Relaxed structures from a DFT study of In on Ga's site at the inversion domain boundary of the type IDB* on (10-10) in GaN (P63mc)

They can include metastable forms and reference structures, such as a clean host or a free molecule. Learned potentials proposed many of the starting structures, and made any amorphous part.

A guest at one site (Ga143InN144), relaxed in r2SCAN:
288
Lattice="9.551 0 0 0 10.3685 0 0 0 33.1744" pbc="T T T"
Ga 3.198 10.33 0.827
Ga 9.537 10.33 0.827
N 3.198 3.197 0.857
N 6.368 3.19 0.866
N 9.538 3.197 0.857
Ga 3.194 5.143 0.861
Ga 6.368 5.145 0.869
Ga 9.541 5.143 0.861
N 0.002 8.373 0.865
N 3.182 8.373 0.865
N 6.368 8.378 0.868
Ga 6.368 10.33 0.866
N 1.592 0.649 1.634
N 4.773 0.594 1.791
N 7.963 0.594 1.791
Ga 1.592 2.581 1.757
Ga 4.777 2.55 1.787
Ga 7.958 2.55 1.787
N 1.592 5.75 1.778
N 4.777 5.787 1.79
N 7.958 5.787 1.79
Ga 1.592 7.696 1.768
Ga 4.775 7.739 1.788
Ga 7.96 7.739 1.788
N 1.592 3.165 3.629
N 4.787 3.198 3.623
N 7.948 3.198 3.623
Ga 1.592 5.136 3.633
Ga 4.785 5.144 3.629
Ga 7.95 5.144 3.629
N 1.592 8.218 3.628
N 4.773 8.372 3.631
N 7.962 8.372 3.631
In 1.592 10.334 3.63
Ga 4.8 10.33 3.641
Ga 7.935 10.33 3.641
Ga 6.368 2.546 4.546
Ga 6.368 7.733 4.546
N 3.308 0.65 4.635
N 6.368 0.599 4.564
N 9.427 0.65 4.635
Ga 3.208 2.578 4.561
Ga 9.527 2.578 4.561
N 3.193 5.748 4.56
N 9.542 5.748 4.56
N 6.368 5.785 4.556
Ga 3.199 7.691 4.554
Ga 9.536 7.691 4.554
N 3.186 3.205 6.407
N 6.368 3.198 6.39
N 9.549 3.205 6.407
Ga 3.186 5.143 6.416
Ga 6.368 5.144 6.404
Ga 9.549 5.143 6.417
N 3.186 8.382 6.385
N 6.368 8.386 6.387
N 9.549 8.382 6.385
Ga 3.208 10.33 6.439
Ga 6.368 10.332 6.414
Ga 9.528 10.33 6.439
N 1.592 0.584 7.292
N 4.791 0.586 7.322
N 7.944 0.586 7.322
Ga 1.592 2.567 7.282
Ga 4.779 2.567 7.289
Ga 7.956 2.567 7.289
N 1.592 5.78 7.287
N 4.779 5.776 7.29
N 7.956 5.776 7.29
Ga 1.592 7.759 7.275
Ga 4.779 7.756 7.279
Ga 7.956 7.756 7.279
Ga 1.592 0.66 9.241
N 1.592 2.64 9.228
N 4.777 2.645 9.235
N 7.958 2.645 9.235
Ga 1.592 5.848 9.234
Ga 4.777 5.845 9.236
Ga 7.958 5.845 9.236
N 1.592 7.829 9.223
N 4.776 7.827 9.225
N 7.959 7.827 9.225
Ga 4.782 0.663 9.257
Ga 7.953 0.663 9.257
N 0.001 0.031 10.129
N 3.183 0.031 10.129
N 6.368 0.028 10.143
Ga 0.001 3.271 10.109
Ga 3.183 3.271 10.109
Ga 6.368 3.273 10.115
N 0.001 5.216 10.121
N 3.183 5.216 10.121
N 6.368 5.217 10.125
Ga 0 8.455 10.107
Ga 3.184 8.455 10.107
Ga 6.368 8.454 10.11
Ga 0.001 0.683 11.968
Ga 3.183 0.683 11.968
Ga 6.368 0.683 11.976
N 0.001 2.633 11.957
N 3.183 2.633 11.957
N 6.368 2.633 11.961
Ga 0 5.867 11.962
Ga 3.184 5.867 11.962
Ga 6.368 5.868 11.965
N 0 7.817 11.954
N 3.184 7.817 11.954
N 6.368 7.816 11.957
N 1.592 0.039 12.877
N 4.774 0.039 12.879
N 7.961 0.039 12.879
Ga 1.592 3.27 12.872
Ga 4.775 3.27 12.873
Ga 7.96 3.27 12.873
N 1.592 5.224 12.873
N 4.775 5.224 12.874
N 7.96 5.224 12.874
Ga 1.592 8.453 12.871
Ga 4.775 8.454 12.872
Ga 7.96 8.454 12.872
Ga 1.592 0.679 14.714
Ga 4.775 0.679 14.716
Ga 7.96 0.679 14.716
N 1.592 2.632 14.712
N 4.775 2.632 14.712
N 7.96 2.632 14.712
Ga 1.592 5.863 14.711
Ga 4.775 5.863 14.712
Ga 7.96 5.863 14.712
N 1.592 7.816 14.71
N 4.775 7.816 14.711
N 7.96 7.816 14.711
N 0.001 0.039 15.63
N 3.183 0.039 15.63
N 6.368 0.039 15.63
Ga 0.001 3.27 15.629
Ga 3.184 3.27 15.629
Ga 6.368 3.27 15.628
N 0.001 5.223 15.628
N 3.184 5.223 15.628
N 6.368 5.223 15.628
Ga 0 8.454 15.628
Ga 3.184 8.454 15.628
Ga 6.368 8.454 15.627
Ga 0 0.678 17.467
Ga 3.184 0.678 17.467
Ga 6.368 0.678 17.467
N 0 2.631 17.466
N 3.184 2.631 17.466
N 6.368 2.631 17.466
Ga 0 5.862 17.465
Ga 3.184 5.862 17.465
Ga 6.368 5.862 17.465
N 0 7.815 17.465
N 3.184 7.815 17.465
N 6.368 7.815 17.465
N 1.592 0.038 18.383
N 4.776 0.039 18.383
N 7.959 0.039 18.383
Ga 1.592 3.27 18.381
Ga 4.776 3.27 18.381
Ga 7.959 3.27 18.381
N 1.592 5.223 18.382
N 4.776 5.223 18.382
N 7.959 5.223 18.382
Ga 1.592 8.454 18.381
Ga 4.776 8.454 18.381
Ga 7.959 8.454 18.381
Ga 1.592 0.676 20.221
Ga 4.776 0.676 20.221
Ga 7.959 0.676 20.221
N 1.592 2.63 20.219
N 4.776 2.63 20.219
N 7.959 2.63 20.219
Ga 1.592 5.86 20.221
Ga 4.776 5.86 20.221
Ga 7.959 5.86 20.221
N 1.592 7.814 20.219
N 4.776 7.814 20.219
N 7.96 7.814 20.219
N 0 0.039 21.136
N 3.184 0.038 21.136
N 6.368 0.039 21.136
Ga 0 3.273 21.129
Ga 3.184 3.273 21.129
Ga 6.368 3.273 21.129
N 0 5.223 21.136
N 3.184 5.223 21.136
N 6.368 5.223 21.136
Ga 0 8.458 21.128
Ga 3.184 8.458 21.128
Ga 6.368 8.458 21.128
Ga 0.001 0.676 22.982
Ga 3.184 0.676 22.982
Ga 6.368 0.676 22.982
N 0 2.621 22.969
N 3.184 2.621 22.969
N 6.368 2.621 22.969
Ga 0 5.86 22.983
Ga 3.184 5.86 22.983
Ga 6.368 5.86 22.983
N 0.001 7.804 22.968
N 3.184 7.804 22.968
N 6.368 7.804 22.968
N 1.592 0.047 23.861
N 4.775 0.047 23.86
N 7.96 0.047 23.86
Ga 1.592 3.251 23.855
Ga 4.776 3.251 23.854
Ga 7.96 3.251 23.854
N 1.592 5.232 23.863
N 4.776 5.232 23.862
N 7.96 5.232 23.862
Ga 1.592 8.435 23.854
Ga 4.776 8.434 23.853
Ga 7.96 8.434 23.853
N 1.592 3.184 25.8
N 4.775 3.185 25.799
N 7.96 3.185 25.799
Ga 1.592 5.165 25.809
Ga 4.775 5.165 25.808
Ga 7.96 5.165 25.808
N 1.592 8.368 25.8
N 4.775 8.368 25.799
N 7.96 8.368 25.799
Ga 1.592 10.35 25.806
Ga 4.775 10.35 25.804
Ga 7.96 10.35 25.804
N 0 0.611 26.691
N 3.184 0.611 26.691
N 6.368 0.612 26.686
Ga 0 2.556 26.679
Ga 3.184 2.556 26.679
Ga 6.368 2.556 26.677
N 0 5.795 26.695
N 3.184 5.795 26.695
N 6.368 5.795 26.693
Ga 0 7.74 26.679
Ga 3.184 7.74 26.679
Ga 6.368 7.739 26.677
N 0 3.193 28.526
N 3.184 3.193 28.526
N 6.368 3.194 28.523
Ga 0 5.143 28.535
Ga 3.184 5.143 28.535
Ga 6.368 5.143 28.533
N 0 8.377 28.527
N 3.184 8.377 28.527
N 6.368 8.376 28.524
Ga 0 10.327 28.53
Ga 3.185 10.327 28.53
Ga 6.368 10.326 28.523
N 1.592 0.602 29.437
N 4.78 0.602 29.434
N 7.955 0.602 29.434
Ga 1.592 2.556 29.442
Ga 4.777 2.556 29.439
Ga 7.958 2.556 29.439
N 1.592 5.786 29.446
N 4.777 5.786 29.444
N 7.959 5.786 29.444
Ga 1.592 7.74 29.442
Ga 4.777 7.739 29.441
Ga 7.958 7.739 29.441
N 1.592 3.192 31.283
N 4.779 3.194 31.278
N 7.956 3.194 31.278
Ga 1.592 5.145 31.285
Ga 4.778 5.146 31.283
Ga 7.958 5.146 31.283
N 1.592 8.378 31.282
N 4.779 8.376 31.281
N 7.957 8.376 31.281
Ga 1.592 10.331 31.274
Ga 4.784 10.329 31.268
Ga 7.951 10.329 31.268
N 3.196 0.601 32.17
N 6.368 0.6 32.2
N 9.539 0.601 32.17
Ga 3.188 2.553 32.194
Ga 6.368 2.555 32.201
Ga 9.547 2.553 32.194
N 3.186 5.786 32.199
N 6.368 5.784 32.205
N 9.55 5.786 32.199
Ga 3.186 7.738 32.197
Ga 6.368 7.737 32.203
Ga 9.55 7.738 32.197

A guest at one site (Ga143InN144), relaxed in r2SCAN:
288
Lattice="9.551 0 0 0 10.3685 0 0 0 33.1744" pbc="T T T"
N 3.307 3.246 0.792
N 9.427 3.246 0.792
N 6.367 3.195 0.862
Ga 6.367 5.146 0.872
Ga 3.207 5.177 0.857
Ga 9.527 5.177 0.857
N 3.192 8.345 0.865
N 9.542 8.345 0.865
N 6.367 8.382 0.869
Ga 3.198 10.292 0.863
Ga 6.367 10.334 0.87
Ga 9.536 10.292 0.863
N 1.592 0.445 1.796
N 4.773 0.599 1.793
N 7.961 0.599 1.793
In 1.591 2.561 1.797
Ga 4.8 2.555 1.786
Ga 7.934 2.555 1.786
N 1.592 5.761 1.796
N 4.786 5.794 1.802
N 7.948 5.794 1.802
Ga 1.592 7.73 1.793
Ga 4.784 7.738 1.797
Ga 7.95 7.738 1.796
N 4.772 3.19 3.635
N 7.962 3.19 3.635
Ga 4.777 5.148 3.638
Ga 7.958 5.148 3.638
N 1.592 8.346 3.646
N 4.777 8.383 3.635
N 7.957 8.383 3.635
Ga 4.775 10.337 3.638
Ga 7.959 10.337 3.638
Ga 1.592 5.178 3.669
Ga 1.592 10.295 3.658
N 1.592 3.245 3.792
Ga 6.367 7.736 4.548
N 0.001 0.599 4.56
N 3.182 0.599 4.56
N 6.367 0.604 4.557
Ga 3.198 2.552 4.593
Ga 6.367 2.553 4.552
Ga 9.536 2.552 4.592
N 3.197 5.792 4.567
N 6.367 5.785 4.558
N 9.537 5.792 4.567
Ga 3.193 7.735 4.556
Ga 9.541 7.735 4.556
N 3.196 3.206 6.426
N 6.367 3.204 6.394
N 9.538 3.206 6.426
Ga 3.188 5.149 6.413
Ga 9.546 5.149 6.413
Ga 6.367 5.15 6.406
N 3.185 8.39 6.396
N 6.367 8.389 6.39
N 9.549 8.39 6.396
Ga 3.185 10.334 6.412
Ga 6.367 10.333 6.405
Ga 9.549 10.334 6.412
N 1.592 0.595 7.29
N 4.778 0.592 7.292
N 7.956 0.592 7.292
Ga 1.592 2.577 7.291
Ga 4.784 2.574 7.297
Ga 7.95 2.574 7.297
N 1.592 5.777 7.287
N 4.779 5.78 7.291
N 7.956 5.78 7.291
Ga 1.592 7.758 7.279
Ga 4.777 7.759 7.282
Ga 7.957 7.759 7.282
Ga 1.592 0.657 9.237
Ga 4.776 0.654 9.239
Ga 7.958 0.654 9.239
N 1.592 2.637 9.235
N 4.779 2.635 9.239
N 7.955 2.635 9.239
Ga 1.592 5.841 9.234
Ga 4.777 5.842 9.236
Ga 7.958 5.842 9.236
N 1.592 7.823 9.226
N 4.776 7.824 9.228
N 7.958 7.824 9.228
N 0 0.026 10.123
N 3.183 0.026 10.123
N 6.367 0.025 10.125
Ga 3.184 3.266 10.111
Ga 6.367 3.267 10.118
Ga 9.55 3.266 10.111
N 0 5.211 10.12
N 3.184 5.211 10.12
N 6.367 5.211 10.124
Ga 0 8.45 10.107
Ga 3.183 8.45 10.107
Ga 6.367 8.45 10.11
Ga 0 0.679 11.963
Ga 3.183 0.679 11.963
Ga 6.367 0.679 11.965
N 0 2.629 11.957
N 3.184 2.629 11.957
N 6.367 2.628 11.962
Ga 0 5.863 11.961
Ga 3.183 5.863 11.961
Ga 6.367 5.864 11.964
N 0 7.813 11.954
N 3.183 7.813 11.954
N 6.367 7.813 11.956
N 1.592 0.035 12.872
N 4.775 0.035 12.873
N 7.96 0.035 12.873
Ga 1.592 3.266 12.871
Ga 4.775 3.266 12.873
Ga 7.96 3.266 12.873
N 1.592 5.22 12.871
N 4.775 5.22 12.872
N 7.96 5.22 12.872
Ga 1.592 8.45 12.869
Ga 4.775 8.45 12.87
Ga 7.959 8.45 12.87
Ga 1.592 0.676 14.71
Ga 4.775 0.676 14.711
Ga 7.959 0.676 14.711
N 1.592 2.628 14.71
N 4.775 2.628 14.711
N 7.959 2.628 14.711
Ga 1.592 5.86 14.71
Ga 4.775 5.86 14.71
Ga 7.959 5.86 14.71
N 1.592 7.813 14.709
N 4.775 7.813 14.709
N 7.959 7.813 14.709
N 0 0.036 15.627
N 3.183 0.036 15.627
N 6.367 0.036 15.626
Ga 0 3.267 15.627
Ga 3.183 3.267 15.627
Ga 6.367 3.267 15.627
N 0 5.22 15.626
N 3.183 5.22 15.626
N 6.367 5.22 15.626
Ga 0 8.452 15.626
Ga 3.183 8.452 15.626
Ga 6.367 8.452 15.626
Ga 0 0.675 17.464
Ga 3.183 0.675 17.464
Ga 6.367 0.675 17.464
N 0 2.628 17.464
N 3.183 2.628 17.464
N 6.367 2.628 17.464
Ga 0 5.86 17.463
Ga 3.183 5.86 17.463
Ga 6.367 5.86 17.463
N 0 7.813 17.463
N 3.183 7.813 17.463
N 6.367 7.813 17.463
N 1.592 0.037 18.38
N 4.775 0.037 18.38
N 7.959 0.037 18.38
Ga 1.592 3.268 18.379
Ga 4.775 3.268 18.379
Ga 7.959 3.268 18.379
N 1.592 5.221 18.38
N 4.775 5.221 18.38
N 7.959 5.221 18.38
Ga 1.592 8.453 18.379
Ga 4.775 8.453 18.379
Ga 7.959 8.453 18.379
Ga 1.592 0.674 20.219
Ga 4.775 0.674 20.219
Ga 7.959 0.674 20.219
N 1.592 2.628 20.216
N 4.775 2.629 20.217
N 7.959 2.629 20.217
Ga 1.592 5.859 20.219
Ga 4.775 5.859 20.219
Ga 7.959 5.859 20.219
N 1.592 7.813 20.217
N 4.775 7.813 20.217
N 7.959 7.813 20.217
N 0 0.038 21.135
N 3.183 0.038 21.135
N 6.367 0.038 21.135
Ga 0 3.272 21.125
Ga 3.183 3.272 21.125
Ga 6.367 3.272 21.126
N 0 5.222 21.134
N 3.183 5.222 21.134
N 6.367 5.222 21.134
Ga 0 8.457 21.127
Ga 3.183 8.457 21.127
Ga 6.367 8.457 21.127
Ga 0 0.676 22.981
Ga 3.183 0.676 22.981
Ga 6.367 0.676 22.981
N 0 2.62 22.965
N 3.183 2.62 22.965
N 6.367 2.62 22.965
Ga 0 5.861 22.98
Ga 3.183 5.861 22.98
Ga 6.367 5.861 22.98
N 0 7.805 22.967
N 3.183 7.805 22.967
N 6.367 7.805 22.967
Ga 4.774 3.251 23.849
Ga 7.96 3.251 23.849
N 1.592 0.047 23.862
N 4.775 0.047 23.861
N 7.959 0.047 23.861
Ga 1.592 3.251 23.85
N 1.592 5.232 23.86
N 4.775 5.232 23.859
N 7.959 5.232 23.859
Ga 1.592 8.435 23.853
Ga 4.775 8.435 23.853
Ga 7.959 8.435 23.853
N 1.592 3.184 25.795
N 4.773 3.184 25.793
N 7.961 3.184 25.793
Ga 1.592 5.165 25.806
Ga 4.775 5.165 25.804
Ga 7.96 5.165 25.804
N 1.592 8.368 25.799
N 4.775 8.368 25.798
N 7.96 8.368 25.798
Ga 1.592 10.349 25.807
Ga 4.774 10.349 25.806
Ga 7.96 10.349 25.806
N 0 0.611 26.694
N 3.183 0.611 26.694
N 6.367 0.611 26.69
Ga 0.001 2.556 26.675
Ga 3.183 2.556 26.675
Ga 6.367 2.555 26.666
N 0 5.795 26.692
N 3.184 5.795 26.692
N 6.367 5.796 26.688
Ga 0 7.74 26.679
Ga 3.183 7.74 26.679
Ga 6.367 7.74 26.676
N 0 3.194 28.521
N 3.183 3.194 28.521
N 6.367 3.195 28.506
Ga -0.001 5.144 28.532
Ga 3.184 5.144 28.532
Ga 6.367 5.144 28.527
N 0 8.378 28.527
N 3.183 8.378 28.527
N 6.367 8.378 28.523
Ga 0 10.327 28.534
Ga 3.183 10.327 28.534
Ga 6.367 10.326 28.531
N 1.592 0.603 29.447
N 4.776 0.602 29.442
N 7.958 0.602 29.442
Ga 1.592 2.558 29.438
Ga 4.781 2.556 29.424
Ga 7.953 2.556 29.424
N 1.592 5.786 29.444
N 4.777 5.789 29.44
N 7.957 5.789 29.44
Ga 1.592 7.741 29.443
Ga 4.777 7.742 29.441
Ga 7.958 7.742 29.441
N 1.592 3.19 31.282
N 4.79 3.195 31.253
N 7.944 3.195 31.253
Ga 1.592 5.145 31.283
Ga 4.779 5.147 31.278
Ga 7.955 5.147 31.278
N 1.592 8.383 31.283
N 4.779 8.38 31.281
N 7.956 8.38 31.281
Ga 1.592 10.334 31.287
Ga 4.778 10.332 31.282
Ga 7.956 10.332 31.282
N 3.186 0.6 32.207
N 6.367 0.605 32.205
N 9.548 0.6 32.207
Ga 3.208 2.557 32.171
Ga 6.367 2.56 32.195
Ga 9.526 2.557 32.171
N 3.185 5.793 32.189
N 6.367 5.786 32.206
N 9.549 5.793 32.189
Ga 3.186 7.738 32.193
Ga 6.367 7.74 32.205
Ga 9.549 7.738 32.193

A guest at one site (Ga143InN144), relaxed in r2SCAN:
288
Lattice="9.551 0 0 0 10.3685 0 0 0 33.1744" pbc="T T T"
N 0 3.167 0.871
N 3.195 3.2 0.865
N 6.357 3.2 0.865
Ga 0 5.137 0.873
Ga 3.193 5.145 0.87
Ga 6.359 5.145 0.87
N 0 8.22 0.871
N 3.182 8.374 0.874
N 6.37 8.374 0.874
In 0.001 10.336 0.87
Ga 3.209 10.33 0.881
Ga 6.343 10.33 0.881
N 4.776 0.601 1.805
Ga 1.616 2.583 1.81
Ga 4.776 2.552 1.794
Ga 7.935 2.583 1.81
N 1.601 5.751 1.802
N 4.776 5.789 1.798
N 7.951 5.751 1.802
Ga 1.607 7.697 1.803
Ga 4.776 7.739 1.796
Ga 7.944 7.697 1.803
N 1.716 0.652 1.876
N 7.836 0.652 1.875
N 4.776 3.192 3.636
Ga 4.776 5.147 3.639
N 1.595 8.375 3.634
N 4.776 8.38 3.636
N 7.957 8.375 3.634
Ga 4.776 10.336 3.649
N 1.594 3.199 3.653
N 7.958 3.199 3.653
Ga 1.594 5.146 3.651
Ga 7.957 5.146 3.651
Ga 1.617 10.333 3.673
Ga 7.935 10.333 3.673
Ga 0 7.737 4.548
N 0 0.596 4.56
N 3.199 0.601 4.59
N 6.353 0.601 4.59
Ga 0 2.547 4.553
Ga 3.188 2.549 4.558
Ga 6.364 2.549 4.558
N 0 5.788 4.559
N 3.187 5.786 4.561
N 6.364 5.786 4.561
Ga 3.187 7.735 4.552
Ga 6.365 7.735 4.552
N 0 3.201 6.394
N 3.186 3.203 6.398
N 6.366 3.203 6.398
Ga 0 5.147 6.406
Ga 3.185 5.147 6.409
Ga 6.366 5.147 6.409
N 0 8.387 6.39
N 3.185 8.385 6.394
N 6.367 8.385 6.394
Ga 0 10.332 6.412
Ga 3.19 10.33 6.426
Ga 6.362 10.33 6.426
N 1.591 0.591 7.293
N 4.776 0.59 7.309
N 7.96 0.591 7.293
Ga 1.593 2.573 7.281
Ga 4.776 2.572 7.287
Ga 7.959 2.573 7.281
N 1.592 5.775 7.287
N 4.776 5.775 7.29
N 7.96 5.775 7.287
Ga 1.592 7.756 7.278
Ga 4.776 7.754 7.281
Ga 7.96 7.756 7.278
Ga 1.591 0.66 9.238
Ga 4.776 0.661 9.247
Ga 7.96 0.66 9.238
N 1.592 2.641 9.227
N 4.776 2.642 9.232
N 7.959 2.641 9.227
Ga 1.592 5.843 9.233
Ga 4.776 5.843 9.236
Ga 7.96 5.843 9.233
N 1.592 7.824 9.224
N 4.776 7.824 9.226
N 7.96 7.824 9.224
N 0 0.028 10.123
N 3.182 0.028 10.125
N 6.37 0.028 10.125
Ga 0 3.269 10.107
Ga 3.183 3.27 10.109
Ga 6.369 3.27 10.109
N 0 5.213 10.12
N 3.183 5.214 10.121
N 6.369 5.214 10.121
Ga 0 8.453 10.105
Ga 3.183 8.453 10.106
Ga 6.368 8.452 10.106
Ga 0 0.681 11.962
Ga 3.183 0.681 11.964
Ga 6.369 0.681 11.964
N 0 2.631 11.953
N 3.183 2.631 11.955
N 6.368 2.631 11.955
Ga 0 5.865 11.96
Ga 3.184 5.865 11.961
Ga 6.368 5.865 11.961
N 0 7.815 11.952
N 3.184 7.815 11.953
N 6.368 7.815 11.953
N 1.591 0.037 12.873
N 4.776 0.037 12.872
N 7.96 0.037 12.873
Ga 1.592 3.268 12.869
Ga 4.776 3.267 12.869
Ga 7.96 3.268 12.869
N 1.592 5.222 12.87
N 4.776 5.222 12.87
N 7.96 5.222 12.87
Ga 1.592 8.451 12.868
Ga 4.776 8.452 12.868
Ga 7.96 8.451 12.868
Ga 1.592 0.677 14.71
Ga 4.776 0.677 14.71
Ga 7.96 0.677 14.71
N 1.592 2.63 14.708
N 4.776 2.63 14.708
N 7.96 2.63 14.708
Ga 1.592 5.861 14.709
Ga 4.776 5.861 14.708
Ga 7.96 5.861 14.709
N 1.592 7.814 14.707
N 4.776 7.814 14.707
N 7.96 7.814 14.707
N 0 0.037 15.625
N 3.184 0.037 15.625
N 6.368 0.037 15.625
Ga 0 3.268 15.625
Ga 3.184 3.268 15.624
Ga 6.368 3.268 15.624
N 0 5.221 15.625
N 3.184 5.221 15.624
N 6.368 5.221 15.624
Ga 0 8.452 15.624
Ga 3.184 8.452 15.624
Ga 6.368 8.452 15.624
Ga 0 0.676 17.462
Ga 3.184 0.676 17.462
Ga 6.368 0.676 17.462
N 0 2.629 17.462
N 3.184 2.629 17.462
N 6.368 2.629 17.462
Ga 0 5.86 17.462
Ga 3.184 5.86 17.462
Ga 6.368 5.86 17.462
N 0 7.813 17.461
N 3.184 7.813 17.461
N 6.368 7.813 17.461
N 1.592 0.037 18.378
N 4.776 0.037 18.378
N 7.96 0.037 18.378
Ga 1.592 3.269 18.377
Ga 4.776 3.269 18.377
Ga 7.959 3.269 18.377
N 1.592 5.221 18.378
N 4.776 5.221 18.378
N 7.959 5.221 18.378
Ga 1.592 8.453 18.377
Ga 4.776 8.453 18.377
Ga 7.96 8.453 18.377
Ga 1.592 0.674 20.217
Ga 4.776 0.674 20.217
Ga 7.96 0.674 20.217
N 1.592 2.628 20.215
N 4.776 2.628 20.215
N 7.96 2.628 20.215
Ga 1.592 5.859 20.218
Ga 4.776 5.858 20.218
Ga 7.96 5.859 20.218
N 1.592 7.812 20.215
N 4.776 7.813 20.215
N 7.96 7.812 20.215
N 0 0.037 21.132
N 3.184 0.037 21.131
N 6.368 0.037 21.131
Ga 0 3.272 21.126
Ga 3.184 3.272 21.125
Ga 6.368 3.272 21.125
N 0 5.222 21.133
N 3.184 5.221 21.133
N 6.368 5.221 21.133
Ga 0 8.456 21.125
Ga 3.184 8.456 21.124
Ga 6.368 8.456 21.124
Ga 0 0.675 22.978
Ga 3.183 0.675 22.976
Ga 6.368 0.675 22.976
N 0 2.62 22.966
N 3.183 2.62 22.965
N 6.368 2.62 22.965
Ga 0 5.859 22.98
Ga 3.183 5.859 22.979
Ga 6.368 5.859 22.979
N 0 7.803 22.965
N 3.183 7.803 22.964
N 6.368 7.803 22.964
Ga 4.776 3.25 23.85
Ga 4.776 8.432 23.848
N 1.592 0.046 23.856
N 4.776 0.044 23.851
N 7.959 0.046 23.856
Ga 1.592 3.25 23.852
Ga 7.96 3.25 23.852
N 1.592 5.231 23.86
N 4.776 5.232 23.858
N 7.959 5.231 23.86
Ga 1.592 8.434 23.851
Ga 7.959 8.434 23.851
N 1.592 3.185 25.797
N 4.776 3.186 25.794
N 7.959 3.185 25.797
Ga 1.592 5.165 25.806
Ga 4.776 5.166 25.804
Ga 7.96 5.165 25.806
N 1.592 8.369 25.797
N 4.776 8.368 25.793
N 7.959 8.369 25.797
Ga 4.776 10.35 25.793
Ga 1.593 10.35 25.801
Ga 7.959 10.35 25.801
N 0 0.612 26.684
N 3.188 0.612 26.68
N 6.364 0.612 26.68
Ga 0 2.556 26.677
Ga 3.185 2.557 26.675
Ga 6.366 2.557 26.675
N 0 5.796 26.693
N 3.185 5.796 26.691
N 6.367 5.796 26.691
Ga 0 7.74 26.677
Ga 3.185 7.739 26.675
Ga 6.367 7.739 26.675
N 0 3.193 28.526
N 3.187 3.195 28.521
N 6.365 3.195 28.521
Ga 0 5.143 28.534
Ga 3.186 5.144 28.531
Ga 6.366 5.144 28.531
N 0 8.379 28.524
N 3.187 8.377 28.523
N 6.365 8.377 28.523
Ga 0 10.329 28.523
Ga 3.193 10.326 28.517
Ga 6.359 10.326 28.517
N 1.605 0.603 29.412
N 4.776 0.602 29.443
N 7.947 0.603 29.412
Ga 1.597 2.556 29.435
Ga 4.776 2.558 29.442
Ga 7.955 2.556 29.435
N 1.594 5.788 29.442
N 4.776 5.786 29.448
N 7.958 5.788 29.442
Ga 1.594 7.741 29.438
Ga 4.776 7.74 29.444
Ga 7.958 7.741 29.438
Ga 1.607 10.331 31.244
Ga 7.945 10.331 31.244
N 1.606 3.199 31.274
N 4.776 3.191 31.283
N 7.946 3.199 31.274
Ga 1.602 5.144 31.279
Ga 4.776 5.146 31.287
Ga 7.95 5.144 31.279
N 1.591 8.375 31.282
N 4.776 8.379 31.285
N 7.961 8.375 31.282
Ga 4.776 10.332 31.284
N 0 0.651 32.05
N 3.181 0.596 32.207
N 6.371 0.596 32.207
Ga 0 2.584 32.174
Ga 3.185 2.553 32.205
Ga 6.366 2.553 32.205
N 0 5.752 32.195
N 3.186 5.789 32.207
N 6.366 5.789 32.207
Ga 0 7.699 32.186
Ga 3.184 7.742 32.206
Ga 6.368 7.742 32.206
